Relaxed point defects in GeSi4Br2 (P-3m1)

Each is one defect in a periodic cell, named by the atoms that it adds and removes. Nearby atoms may have rearranged, and its site needn't be the most stable one. Unless it was free, the lattice is the bulk crystal's, which may come from another functional.

One Ge vacancy (Br28Ge13Si56, charge -2), loosely relaxed in r2SCAN+rVV10:
97
Lattice="-7.7749 -6.7333 0 -9.7187 3.3666 0 -1.9437 3.3666 -25.9169" pbc="T T T"
Ge -13.387 -1.183 -25.505
Ge -7.934 2.149 -25.5
Ge -11.644 2.152 -25.496
Ge -15.765 2.265 -25.48
Ge -3.785 2.355 -25.493
Ge -9.659 5.728 -25.514
Si -9.682 -1.105 -23.351
Si -13.536 -1.136 -23.088
Si -11.63 2.229 -23.08
Si -7.801 2.235 -23.086
Si -15.579 2.253 -23.076
Si -3.845 2.285 -23.079
Si -9.688 5.654 -23.09
Si -11.537 -2.18 -22.353
Si -13.601 1.134 -22.383
Si -5.811 1.155 -22.386
Si -11.623 4.496 -22.375
Si -7.747 4.504 -22.383
Si -7.841 -2.186 -22.334
Si -9.71 1.041 -22.338
Br -11.626 -2.236 -20.087
Br -7.773 -2.238 -20.07
Br -13.633 1.129 -20.127
Br -9.719 1.124 -20.073
Br -5.826 1.154 -20.13
Br -11.632 4.482 -20.118
Br -7.748 4.493 -20.127
Br -17.505 -1.134 -17.126
Br -13.615 -1.137 -17.129
Br -9.73 -1.136 -17.123
Br -5.847 -1.135 -17.127
Br -11.677 2.227 -17.127
Br -7.791 2.23 -17.129
Br -3.897 2.231 -17.128
Si -17.497 -1.11 -14.901
Si -13.609 -1.109 -14.904
Si -9.722 -1.109 -14.9
Si -5.835 -1.109 -14.902
Si -11.666 2.255 -14.902
Si -7.778 2.257 -14.904
Si -3.89 2.256 -14.903
Si -9.724 -3.362 -14.142
Si -15.554 0.005 -14.144
Si -11.668 0.004 -14.139
Si -7.78 0.006 -14.143
Si -3.892 0.003 -14.144
Si -9.723 3.37 -14.143
Si -5.835 3.371 -14.145
Si -13.601 -3.372 -11.791
Si -9.716 -3.37 -11.789
Si -15.546 -0.002 -11.79
Si -11.659 -0.004 -11.784
Si -7.771 -0.001 -11.789
Si -3.886 -0.005 -11.789
Si -9.714 3.362 -11.789
Si -15.546 -2.256 -11.034
Si -11.661 -2.257 -11.026
Si -7.773 -2.254 -11.033
Si -13.604 1.11 -11.026
Si -9.717 1.111 -11.027
Si -5.829 1.11 -11.026
Si -1.943 1.109 -11.033
Br -15.534 -2.233 -8.809
Br -11.652 -2.233 -8.798
Br -7.764 -2.225 -8.808
Br -13.596 1.136 -8.799
Br -9.707 1.137 -8.8
Br -5.817 1.137 -8.799
Br -1.935 1.133 -8.808
Br -7.776 -4.481 -5.942
Br -11.632 -4.5 -5.781
Br -13.643 -1.127 -5.775
Br -9.775 -1.126 -5.805
Br -5.852 -1.13 -5.806
Br -11.643 2.239 -5.785
Br -7.772 2.239 -5.803
Si -7.782 -4.473 -3.695
Si -11.656 -4.503 -3.525
Si -13.654 -1.132 -3.518
Si -9.733 -1.146 -3.548
Si -5.881 -1.141 -3.548
Si -11.662 2.25 -3.529
Si -7.793 2.26 -3.546
Si -9.665 -5.587 -2.813
Si -7.813 -2.275 -2.794
Si -15.624 -2.226 -2.788
Si -11.698 -2.244 -2.803
Si -3.909 -2.228 -2.82
Si -9.717 1.106 -2.81
Si -5.843 1.118 -2.829
Ge -9.173 -5.39 -0.406
Ge -11.794 -2.255 -0.391
Ge -3.898 -2.174 -0.41
Ge -9.647 1.067 -0.395
Ge -5.771 1.081 -0.424
Ge -6.385 -5.43 -0.342
Ge -7.89 -2.779 -0.342

One Ge vacancy (Br28Ge13Si56, charge -1, atomic moments summing to 0.5 μB), loosely relaxed in r2SCAN+rVV10:
97
Lattice="-7.7749 -6.7333 0 -9.7187 3.3666 0 -1.9437 3.3666 -25.9169" pbc="T T T"
Ge -13.41 -1.203 -25.515
Ge -15.736 2.245 -25.5
Ge -7.902 2.17 -25.453
Ge -3.784 2.267 -25.492
Ge -9.677 5.713 -25.52
Ge -11.631 2.122 -25.441
Si -9.71 -0.899 -23.351
Si -13.568 -1.038 -23.113
Si -7.782 2.342 -23.051
Si -15.559 2.351 -23.103
Si -3.853 2.362 -23.09
Si -9.705 5.734 -23.108
Si -11.654 2.339 -23.041
Si -11.576 -2.083 -22.435
Si -7.83 -2.081 -22.436
Si -13.61 1.221 -22.364
Si -5.81 1.244 -22.361
Si -7.756 4.61 -22.364
Si -9.715 1.213 -22.28
Si -11.637 4.605 -22.346
Br -11.588 -2.141 -20.182
Br -7.848 -2.122 -20.184
Br -13.668 1.163 -20.12
Br -5.796 1.198 -20.117
Br -11.629 4.557 -20.102
Br -7.751 4.576 -20.121
Br -9.722 1.205 -20.039
Br -17.498 -1.122 -17.132
Br -13.605 -1.128 -17.134
Br -9.726 -1.126 -17.129
Br -5.845 -1.125 -17.135
Br -11.677 2.241 -17.13
Br -7.778 2.244 -17.13
Br -3.89 2.244 -17.134
Si -17.495 -1.104 -14.905
Si -13.607 -1.104 -14.907
Si -9.721 -1.103 -14.903
Si -5.835 -1.103 -14.908
Si -11.666 2.262 -14.904
Si -7.775 2.264 -14.904
Si -3.889 2.263 -14.907
Si -9.724 -3.357 -14.147
Si -15.554 0.01 -14.149
Si -11.668 0.009 -14.144
Si -7.781 0.011 -14.147
Si -3.894 0.009 -14.149
Si -9.724 3.375 -14.147
Si -5.834 3.376 -14.146
Si -13.602 -3.369 -11.789
Si -9.717 -3.368 -11.791
Si -15.548 -0.001 -11.793
Si -11.662 -0.003 -11.787
Si -7.773 -0.001 -11.79
Si -3.888 -0.002 -11.792
Si -9.716 3.364 -11.791
Si -15.55 -2.255 -11.035
Si -11.663 -2.256 -11.026
Si -7.776 -2.254 -11.034
Si -13.609 1.111 -11.029
Si -9.721 1.11 -11.03
Si -5.832 1.111 -11.028
Si -1.946 1.111 -11.036
Br -15.542 -2.236 -8.809
Br -11.656 -2.235 -8.797
Br -7.771 -2.23 -8.807
Br -13.607 1.134 -8.801
Br -9.715 1.13 -8.802
Br -5.826 1.13 -8.8
Br -1.942 1.128 -8.81
Br -7.778 -4.524 -5.922
Br -11.645 -4.56 -5.788
Br -13.613 -1.175 -5.781
Br -11.639 2.16 -5.803
Br -7.775 2.179 -5.819
Br -9.698 -1.229 -5.73
Br -5.891 -1.214 -5.742
Si -7.777 -4.558 -3.688
Si -11.656 2.159 -3.559
Si -7.788 2.169 -3.575
Si -11.66 -4.578 -3.543
Si -13.636 -1.198 -3.535
Si -9.706 -1.246 -3.481
Si -5.887 -1.234 -3.493
Si -9.675 -5.678 -2.85
Si -15.603 -2.313 -2.837
Si -11.694 -2.32 -2.801
Si -3.898 -2.299 -2.823
Si -9.71 1.027 -2.816
Si -5.842 1.043 -2.836
Si -7.793 -2.409 -2.667
Ge -9.269 -5.528 -0.453
Ge -11.767 -2.281 -0.397
Ge -3.907 -2.202 -0.422
Ge -16.041 -2.106 -0.433
Ge -9.633 1.013 -0.41
Ge -5.79 1.076 -0.438
Ge -7.837 -2.868 -0.111

One Si vacancy (Br28Ge14Si55, charge -2), loosely relaxed in r2SCAN+rVV10:
97
Lattice="-7.7749 -6.7333 0 -9.7187 3.3666 0 -1.9437 3.3666 -25.9169" pbc="T T T"
Ge -11.691 2.224 -25.452
Ge -13.585 -1.153 -25.441
Ge -15.613 2.229 -25.434
Ge -7.818 2.2 -25.431
Ge -3.878 2.254 -25.444
Ge -9.718 5.605 -25.44
Ge -9.811 -1.178 -25.112
Si -13.307 -1.177 -23.04
Si -7.882 2.12 -23.02
Si -11.75 2.191 -23.041
Si -15.755 2.269 -23.032
Si -3.738 2.49 -23.041
Si -9.65 5.595 -23.027
Si -10.689 -1.693 -22.57
Si -13.764 1.082 -22.378
Si -5.775 1.21 -22.359
Si -11.644 4.458 -22.367
Si -8.166 -2.239 -22.321
Si -9.927 0.804 -22.311
Si -7.638 4.428 -22.347
Br -11.383 -2.07 -20.312
Br -7.734 -2.27 -20.081
Br -13.671 1.117 -20.118
Br -9.738 1.214 -20.071
Br -5.792 1.173 -20.101
Br -11.662 4.475 -20.107
Br -7.7 4.476 -20.095
Br -17.501 -1.132 -17.143
Br -13.601 -1.136 -17.15
Br -9.736 -1.139 -17.141
Br -5.841 -1.131 -17.144
Br -11.672 2.231 -17.144
Br -7.784 2.23 -17.142
Br -3.891 2.245 -17.149
Si -17.496 -1.11 -14.921
Si -13.606 -1.109 -14.927
Si -9.721 -1.108 -14.923
Si -5.834 -1.108 -14.921
Si -11.666 2.257 -14.922
Si -7.777 2.258 -14.92
Si -3.889 2.259 -14.927
Si -9.723 -3.361 -14.169
Si -15.553 0.004 -14.171
Si -11.666 0.004 -14.166
Si -7.78 0.005 -14.168
Si -3.892 0.006 -14.17
Si -9.724 3.37 -14.167
Si -5.834 3.373 -14.169
Si -13.602 -3.373 -11.816
Si -9.716 -3.372 -11.816
Si -15.547 -0.005 -11.818
Si -11.659 -0.006 -11.814
Si -7.772 -0.005 -11.816
Si -3.886 -0.005 -11.816
Si -9.716 3.36 -11.815
Si -15.548 -2.258 -11.064
Si -11.661 -2.259 -11.059
Si -7.774 -2.258 -11.062
Si -13.606 1.108 -11.061
Si -9.718 1.108 -11.059
Si -5.831 1.108 -11.059
Si -1.944 1.108 -11.061
Br -15.541 -2.234 -8.834
Br -11.657 -2.233 -8.83
Br -7.768 -2.233 -8.833
Br -13.602 1.134 -8.831
Br -9.711 1.134 -8.829
Br -5.825 1.132 -8.83
Br -1.937 1.132 -8.832
Br -11.684 -4.491 -5.816
Br -7.773 -4.487 -5.84
Br -13.638 -1.123 -5.779
Br -9.729 -1.141 -5.796
Br -5.854 -1.13 -5.777
Br -11.675 2.223 -5.816
Br -7.779 2.25 -5.793
Si -11.686 -4.501 -3.566
Si -7.796 -4.501 -3.594
Si -11.681 2.227 -3.566
Si -13.644 -1.134 -3.527
Si -9.74 -1.144 -3.545
Si -5.862 -1.141 -3.525
Si -7.794 2.238 -3.543
Si -9.73 -5.613 -2.858
Si -7.804 -2.272 -2.787
Si -15.595 -2.245 -2.784
Si -11.691 -2.249 -2.813
Si -3.903 -2.244 -2.798
Si -9.731 1.113 -2.823
Si -5.847 1.117 -2.803
Ge -9.681 -5.595 -0.462
Ge -11.706 -2.254 -0.402
Ge -7.814 -2.347 -0.359
Ge -15.666 -2.213 -0.355
Ge -3.888 -2.24 -0.384
Ge -9.719 1.118 -0.413
Ge -5.831 1.103 -0.389

One Si vacancy (Br28Ge14Si55, charge -1, atomic moments summing to 0.5 μB), relaxed in r2SCAN+rVV10:
97
Lattice="-7.7749 -6.7333 0 -9.7187 3.3666 0 -1.9437 3.3666 -25.9169" pbc="T T T"
Ge -13.718 -1.175 -25.46
Ge -7.848 2.186 -25.464
Ge -3.981 2.163 -25.462
Ge -15.626 2.198 -25.447
Ge -11.745 2.213 -25.436
Ge -9.785 5.557 -25.431
Ge -9.882 -1.225 -25.238
Si -13.491 -1.291 -23.096
Si -7.791 2.208 -23.059
Si -3.971 2.386 -23.093
Si -15.555 2.223 -23.042
Si -11.736 2.235 -23.023
Si -9.747 5.555 -23.019
Si -9.741 -1.143 -22.734
Si -13.625 0.983 -22.366
Si -5.815 1.126 -22.357
Si -11.773 4.535 -22.353
Si -7.731 4.473 -22.365
Si -7.745 -2.286 -22.263
Si -9.751 1.167 -22.271
Br -10.988 -1.874 -20.927
Br -13.533 1.059 -20.116
Br -5.784 1.16 -20.109
Br -7.646 4.49 -20.117
Br -11.715 4.557 -20.103
Br -7.55 -2.292 -20.023
Br -9.655 1.342 -20.036
Br -17.49 -1.141 -17.116
Br -13.601 -1.126 -17.123
Br -9.718 -1.131 -17.135
Br -5.817 -1.124 -17.113
Br -11.666 2.245 -17.115
Br -7.767 2.242 -17.11
Br -3.887 2.244 -17.123
Si -17.491 -1.109 -14.893
Si -13.603 -1.106 -14.898
Si -9.718 -1.106 -14.91
Si -5.827 -1.106 -14.889
Si -11.661 2.261 -14.891
Si -7.773 2.261 -14.887
Si -3.886 2.262 -14.898
Si -9.72 -3.357 -14.143
Si -15.55 0.006 -14.138
Si -11.663 0.006 -14.142
Si -7.779 0.005 -14.143
Si -3.888 0.009 -14.136
Si -9.721 3.373 -14.133
Si -5.832 3.375 -14.137
Si -13.6 -3.37 -11.783
Si -9.716 -3.368 -11.787
Si -15.544 -0.003 -11.783
Si -11.657 -0.004 -11.786
Si -7.772 -0.004 -11.788
Si -3.884 -0.001 -11.781
Si -9.713 3.362 -11.779
Si -15.547 -2.257 -11.025
Si -11.662 -2.256 -11.023
Si -7.774 -2.257 -11.031
Si -13.604 1.11 -11.027
Si -9.718 1.108 -11.025
Si -5.832 1.11 -11.026
Si -1.943 1.112 -11.028
Br -15.548 -2.234 -8.797
Br -11.661 -2.235 -8.795
Br -7.774 -2.238 -8.803
Br -13.606 1.13 -8.799
Br -9.719 1.131 -8.797
Br -5.835 1.129 -8.798
Br -1.941 1.135 -8.799
Br -11.722 -4.517 -5.822
Br -7.826 -4.506 -5.815
Br -13.693 -1.169 -5.805
Br -9.762 -1.156 -5.803
Br -5.929 -1.16 -5.811
Br -11.728 2.212 -5.821
Br -7.845 2.255 -5.814
Si -11.74 -4.532 -3.578
Si -7.855 -4.53 -3.575
Si -13.701 -1.171 -3.561
Si -9.794 -1.172 -3.56
Si -5.93 -1.173 -3.568
Si -11.739 2.201 -3.578
Si -7.86 2.213 -3.571
Si -3.971 -2.279 -2.854
Si -5.915 1.087 -2.851
Si -9.786 -5.641 -2.832
Si -15.65 -2.272 -2.774
Si -11.743 -2.276 -2.835
Si -7.861 -2.302 -2.773
Si -9.789 1.085 -2.833
Ge -3.964 -2.29 -0.453
Ge -9.821 -5.667 -0.419
Ge -11.735 -2.283 -0.426
Ge -9.783 1.098 -0.423
Ge -5.919 1.076 -0.449
Ge -15.669 -2.262 -0.332
Ge -7.864 -2.331 -0.335

One Si vacancy (Br28Ge14Si55, charge +1, atomic moments summing to 0.4 μB), loosely relaxed in r2SCAN+rVV10:
97
Lattice="-7.7749 -6.7333 0 -9.7187 3.3666 0 -1.9437 3.3666 -25.9169" pbc="T T T"
Ge -13.604 -1.13 -25.5
Ge -9.714 -1.128 -25.5
Ge -15.549 2.238 -25.496
Ge -11.662 2.235 -25.501
Ge -7.771 2.236 -25.497
Ge -3.884 2.236 -25.498
Ge -9.718 5.605 -25.496
Si -13.599 -1.127 -23.089
Si -9.713 -1.126 -23.09
Si -15.544 2.24 -23.086
Si -11.655 2.239 -23.09
Si -7.77 2.241 -23.087
Si -3.88 2.242 -23.088
Si -9.711 5.607 -23.086
Si -5.821 1.127 -22.351
Si -11.652 -2.239 -22.345
Si -7.768 -2.241 -22.346
Si -13.597 1.125 -22.349
Si -9.711 1.124 -22.345
Si -11.653 4.49 -22.35
Si -7.764 4.493 -22.346
Br -11.648 -2.242 -20.113
Br -7.787 -2.245 -20.114
Br -13.612 1.117 -20.116
Br -9.719 1.106 -20.112
Br -5.821 1.122 -20.118
Br -11.659 4.478 -20.117
Br -7.769 4.483 -20.113
Br -17.502 -1.109 -17.174
Br -13.545 -1.138 -17.151
Br -5.92 -1.126 -17.168
Br -11.688 2.208 -17.161
Br -7.8 2.166 -17.164
Br -3.856 2.285 -17.166
Si -17.451 -1.154 -14.96
Si -5.836 -1.152 -14.957
Si -3.933 2.24 -14.951
Si -7.764 2.265 -14.953
Si -13.636 -1.113 -14.935
Br -9.813 -1.081 -14.889
Si -11.683 2.316 -14.947
Si -15.565 -0.012 -14.164
Si -3.938 0.02 -14.162
Si -9.711 3.352 -14.172
Si -5.833 3.385 -14.16
Si -9.707 -3.645 -14.094
Si -7.535 0.137 -14.053
Si -11.853 0.157 -14.088
Si -13.617 -3.375 -11.809
Si -9.718 -3.393 -11.781
Si -15.553 -0.008 -11.811
Si -11.675 0.011 -11.766
Si -3.901 0 -11.807
Si -9.719 3.367 -11.816
Si -7.765 0.001 -11.748
Si -15.556 -2.255 -11.053
Si -11.674 -2.262 -11.07
Si -7.776 -2.267 -11.049
Si -13.629 1.119 -11.035
Si -9.723 1.124 -11.042
Si -5.823 1.121 -11.013
Si -1.951 1.091 -11.037
Br -15.542 -2.235 -8.833
Br -11.643 -2.223 -8.848
Br -7.772 -2.244 -8.827
Br -13.63 1.147 -8.815
Br -9.707 1.139 -8.822
Br -1.929 1.091 -8.815
Br -5.795 1.164 -8.793
Br -11.655 -4.485 -5.855
Br -7.772 -4.489 -5.857
Br -13.602 -1.123 -5.857
Br -9.716 -1.121 -5.855
Br -5.829 -1.12 -5.855
Br -11.66 2.241 -5.852
Br -7.773 2.245 -5.856
Si -11.666 -4.499 -3.623
Si -7.779 -4.498 -3.625
Si -13.61 -1.133 -3.625
Si -9.722 -1.132 -3.623
Si -5.835 -1.13 -3.623
Si -11.667 2.235 -3.621
Si -7.778 2.234 -3.624
Si -9.72 -5.613 -2.88
Si -15.551 -2.247 -2.883
Si -11.664 -2.247 -2.883
Si -7.775 -2.247 -2.883
Si -3.89 -2.248 -2.883
Si -9.72 1.12 -2.882
Si -5.833 1.121 -2.88
Ge -9.712 -5.609 -0.471
Ge -15.543 -2.243 -0.473
Ge -11.66 -2.242 -0.473
Ge -7.77 -2.24 -0.474
Ge -3.882 -2.243 -0.473
Ge -9.714 1.123 -0.473
Ge -5.829 1.124 -0.47

One Br vacancy (Br27Ge14Si56, charge +1), loosely relaxed in r2SCAN+rVV10:
97
Lattice="-7.7749 -6.7333 0 -9.7187 3.3666 0 -1.9437 3.3666 -25.9169" pbc="T T T"
Ge -13.608 -1.128 -25.478
Ge -9.717 -1.126 -25.472
Ge -15.556 2.239 -25.471
Ge -11.665 2.235 -25.477
Ge -7.774 2.236 -25.474
Ge -3.886 2.239 -25.478
Ge -9.723 5.605 -25.474
Si -13.605 -1.129 -23.067
Si -9.721 -1.13 -23.062
Si -15.548 2.238 -23.061
Si -11.664 2.238 -23.066
Si -7.775 2.239 -23.063
Si -3.885 2.24 -23.067
Si -9.717 5.603 -23.063
Si -11.661 -2.243 -22.318
Si -7.773 -2.243 -22.324
Si -13.603 1.122 -22.321
Si -9.718 1.122 -22.324
Si -5.826 1.126 -22.325
Si -11.66 4.489 -22.323
Si -7.77 4.491 -22.321
Br -11.657 -2.246 -20.088
Br -7.789 -2.245 -20.095
Br -13.619 1.116 -20.091
Br -9.721 1.103 -20.095
Br -5.829 1.116 -20.096
Br -11.663 4.475 -20.093
Br -7.778 4.48 -20.091
Br -17.513 -1.094 -17.132
Br -13.565 -1.139 -17.135
Br -5.887 -1.123 -17.137
Br -11.653 2.189 -17.129
Br -7.808 2.189 -17.108
Br -3.863 2.277 -17.128
Si -17.479 -1.102 -14.908
Si -13.62 -1.119 -14.912
Si -5.817 -1.133 -14.913
Si -11.658 2.273 -14.908
Si -7.785 2.271 -14.888
Si -3.91 2.253 -14.905
Si -9.719 -1.11 -14.522
Si -3.893 0.001 -14.159
Si -9.73 -3.418 -14.138
Si -15.552 -0.001 -14.133
Si -11.718 0.03 -14.142
Si -7.724 0.022 -14.141
Si -9.726 3.385 -14.15
Si -5.838 3.376 -14.145
Si -13.608 -3.379 -11.79
Si -9.713 -3.373 -11.77
Si -15.544 -0.011 -11.779
Si -11.654 -0.003 -11.774
Si -7.768 0.002 -11.77
Si -3.88 -0.007 -11.799
Si -9.707 3.358 -11.795
Si -15.547 -2.264 -11.032
Si -11.669 -2.262 -11.042
Si -7.768 -2.256 -11.034
Si -13.611 1.113 -11.03
Si -9.715 1.114 -11.021
Si -5.814 1.11 -11.022
Si -1.938 1.093 -11.039
Br -15.54 -2.237 -8.809
Br -11.657 -2.233 -8.819
Br -7.764 -2.239 -8.811
Br -13.601 1.135 -8.807
Br -9.712 1.135 -8.795
Br -5.812 1.135 -8.799
Br -1.931 1.126 -8.816
Br -11.658 -4.478 -5.829
Br -7.771 -4.482 -5.83
Br -13.601 -1.114 -5.829
Br -9.715 -1.112 -5.828
Br -5.826 -1.112 -5.831
Br -11.656 2.248 -5.829
Br -7.771 2.251 -5.83
Si -11.665 -4.491 -3.6
Si -7.778 -4.491 -3.6
Si -13.609 -1.124 -3.6
Si -9.72 -1.124 -3.599
Si -5.833 -1.124 -3.601
Si -11.665 2.243 -3.6
Si -7.776 2.242 -3.601
Si -9.719 -5.605 -2.856
Si -15.55 -2.239 -2.857
Si -11.662 -2.238 -2.857
Si -7.773 -2.239 -2.856
Si -3.887 -2.239 -2.858
Si -9.718 1.129 -2.859
Si -5.831 1.128 -2.855
Ge -9.713 -5.602 -0.445
Ge -15.548 -2.24 -0.447
Ge -11.664 -2.237 -0.446
Ge -7.771 -2.237 -0.446
Ge -3.883 -2.24 -0.447
Ge -9.716 1.124 -0.448
Ge -5.831 1.127 -0.445

One Br vacancy (Br27Ge14Si56, charge -1), relaxed in r2SCAN+rVV10:
97
Lattice="-7.7749 -6.7333 0 -9.7187 3.3666 0 -1.9437 3.3666 -25.9169" pbc="T T T"
Ge -13.601 -1.128 -25.481
Ge -11.666 2.238 -25.477
Ge -7.776 2.241 -25.477
Ge -3.892 2.23 -25.48
Ge -9.712 -1.139 -25.441
Ge -15.568 2.23 -25.438
Ge -9.722 5.619 -25.449
Si -13.592 -1.126 -23.065
Si -11.665 2.237 -23.062
Si -7.786 2.244 -23.062
Si -3.894 2.222 -23.064
Si -9.603 -1.204 -23.024
Si -15.672 2.169 -23.022
Si -9.712 5.734 -23.028
Si -11.625 -2.24 -22.355
Si -13.641 1.146 -22.356
Si -9.72 1.078 -22.36
Si -5.841 1.088 -22.354
Si -11.622 4.51 -22.356
Si -7.793 4.517 -22.355
Si -7.77 -2.242 -21.915
Br -11.631 -2.265 -20.106
Br -13.642 1.119 -20.106
Br -9.715 1.083 -20.111
Br -5.859 1.091 -20.105
Br -11.647 4.514 -20.106
Br -7.785 4.517 -20.106
Br -17.497 -1.125 -17.125
Br -13.605 -1.132 -17.122
Br -9.714 -1.135 -17.126
Br -5.839 -1.134 -17.125
Br -11.666 2.236 -17.124
Br -7.778 2.241 -17.122
Br -3.894 2.234 -17.121
Si -17.491 -1.106 -14.901
Si -13.604 -1.107 -14.898
Si -9.715 -1.108 -14.903
Si -5.831 -1.107 -14.901
Si -11.66 2.259 -14.9
Si -7.773 2.261 -14.898
Si -3.886 2.258 -14.897
Si -9.72 -3.361 -14.146
Si -15.551 0.007 -14.146
Si -11.662 0.006 -14.148
Si -7.777 0.007 -14.147
Si -3.889 0.004 -14.148
Si -9.72 3.373 -14.146
Si -5.832 3.373 -14.145
Si -13.601 -3.369 -11.791
Si -9.712 -3.369 -11.792
Si -15.544 -0.002 -11.792
Si -11.656 -0.003 -11.793
Si -7.769 -0.002 -11.793
Si -3.882 -0.003 -11.793
Si -9.712 3.364 -11.792
Si -15.547 -2.255 -11.038
Si -11.66 -2.256 -11.039
Si -7.772 -2.255 -11.039
Si -13.603 1.11 -11.041
Si -9.716 1.111 -11.04
Si -5.828 1.111 -11.039
Si -1.941 1.11 -11.041
Br -15.543 -2.233 -8.811
Br -11.654 -2.232 -8.812
Br -7.766 -2.232 -8.812
Br -13.598 1.134 -8.813
Br -9.712 1.135 -8.813
Br -5.824 1.134 -8.812
Br -1.936 1.135 -8.814
Br -11.655 -4.476 -5.833
Br -7.774 -4.476 -5.838
Br -13.597 -1.111 -5.838
Br -9.711 -1.112 -5.827
Br -5.825 -1.105 -5.829
Br -11.658 2.249 -5.832
Br -7.772 2.251 -5.84
Si -11.667 -4.489 -3.591
Si -7.778 -4.49 -3.597
Si -13.611 -1.124 -3.597
Si -9.721 -1.124 -3.585
Si -5.835 -1.124 -3.588
Si -11.666 2.243 -3.59
Si -7.777 2.244 -3.598
Si -9.719 -5.603 -2.852
Si -15.551 -2.237 -2.86
Si -3.888 -2.239 -2.852
Si -9.717 1.132 -2.851
Si -11.665 -2.236 -2.849
Si -7.774 -2.239 -2.846
Si -5.832 1.132 -2.849
Ge -15.55 -2.235 -0.456
Ge -9.703 -5.603 -0.439
Ge -3.886 -2.253 -0.439
Ge -11.673 -2.227 -0.434
Ge -7.77 -2.249 -0.433
Ge -9.703 1.137 -0.439
Ge -5.836 1.139 -0.437

One interstitial Ge atom (Br28Ge15Si56, charge -2), loosely relaxed in r2SCAN+rVV10:
99
Lattice="-7.7749 -6.7333 0 -9.7187 3.3666 0 -1.9437 3.3666 -25.9169" pbc="T T T"
Ge -13.608 -1.13 -25.543
Ge -9.731 -1.13 -25.529
Ge -15.551 2.239 -25.522
Ge -11.667 2.238 -25.546
Ge -7.778 2.24 -25.543
Ge -3.893 2.232 -25.544
Ge -9.73 5.606 -25.528
Si -9.653 -1.177 -23.125
Si -13.604 -1.13 -23.131
Si -15.631 2.19 -23.12
Si -11.671 2.234 -23.136
Si -7.789 2.238 -23.131
Si -3.899 2.224 -23.132
Si -9.723 5.684 -23.121
Si -11.643 -2.243 -22.415
Si -13.636 1.136 -22.415
Si -9.728 1.089 -22.42
Si -5.844 1.093 -22.413
Si -11.642 4.499 -22.416
Si -7.797 4.505 -22.417
Si -7.778 -2.242 -22.192
Br -11.667 -2.273 -20.17
Br -13.634 1.101 -20.169
Br -9.736 1.093 -20.175
Br -5.861 1.097 -20.168
Br -11.678 4.481 -20.17
Br -7.797 4.486 -20.172
Br -7.81 -2.269 -19.41
Br -13.752 -1.134 -17.073
Br -7.775 2.115 -17.08
Br -3.857 2.302 -17.077
Ge -7.801 -2.265 -16.998
Br -17.538 -1.57 -16.989
Br -10.14 -0.978 -16.998
Br -5.443 -0.925 -16.991
Br -11.686 2.22 -17.041
Si -13.647 -1.134 -14.82
Si -7.779 2.224 -14.829
Si -11.689 2.254 -14.787
Si -3.9 2.263 -14.824
Si -17.516 -1.204 -14.684
Si -9.816 -1.082 -14.69
Si -5.802 -1.106 -14.7
Si -9.721 -3.359 -14.119
Si -15.558 -0.019 -14.099
Si -7.79 -0.005 -14.119
Si -5.836 3.36 -14.117
Si -11.743 0.033 -14.047
Si -3.859 0.045 -14.049
Si -9.702 3.292 -14.046
Si -13.59 -3.371 -11.776
Si -9.709 -3.363 -11.776
Si -15.542 -0.002 -11.756
Si -7.763 -0.007 -11.77
Si -11.682 0.014 -11.719
Si -3.856 0.018 -11.72
Si -9.697 3.333 -11.719
Si -15.52 -2.258 -11.051
Si -11.646 -2.243 -11.066
Si -7.757 -2.248 -11.062
Si -5.81 1.122 -11.053
Si -13.603 1.138 -11.016
Si -9.701 1.099 -11.02
Si -1.9 1.124 -11.034
Br -15.495 -2.21 -8.811
Br -11.629 -2.23 -8.822
Br -7.738 -2.213 -8.822
Br -9.678 1.109 -8.78
Br -13.603 1.174 -8.778
Br -5.814 1.164 -8.813
Br -1.875 1.174 -8.793
Br -11.642 -4.461 -5.894
Br -7.749 -4.46 -5.881
Br -13.586 -1.099 -5.879
Br -9.697 -1.103 -5.886
Br -5.818 -1.08 -5.882
Br -11.649 2.27 -5.894
Br -7.763 2.275 -5.881
Si -11.664 -4.483 -3.66
Si -9.718 -1.117 -3.652
Si -11.664 2.252 -3.661
Si -7.775 -4.483 -3.648
Si -13.607 -1.117 -3.646
Si -5.832 -1.114 -3.649
Si -7.774 2.252 -3.647
Si -9.722 -5.599 -2.916
Si -15.549 -2.231 -2.903
Si -11.659 -2.235 -2.914
Si -7.772 -2.23 -2.91
Si -3.886 -2.227 -2.918
Si -9.721 1.138 -2.916
Si -5.827 1.139 -2.908
Ge -9.719 -5.607 -0.511
Ge -15.551 -2.234 -0.498
Ge -11.665 -2.238 -0.508
Ge -7.771 -2.241 -0.505
Ge -3.888 -2.241 -0.511
Ge -9.715 1.134 -0.511
Ge -5.839 1.138 -0.502
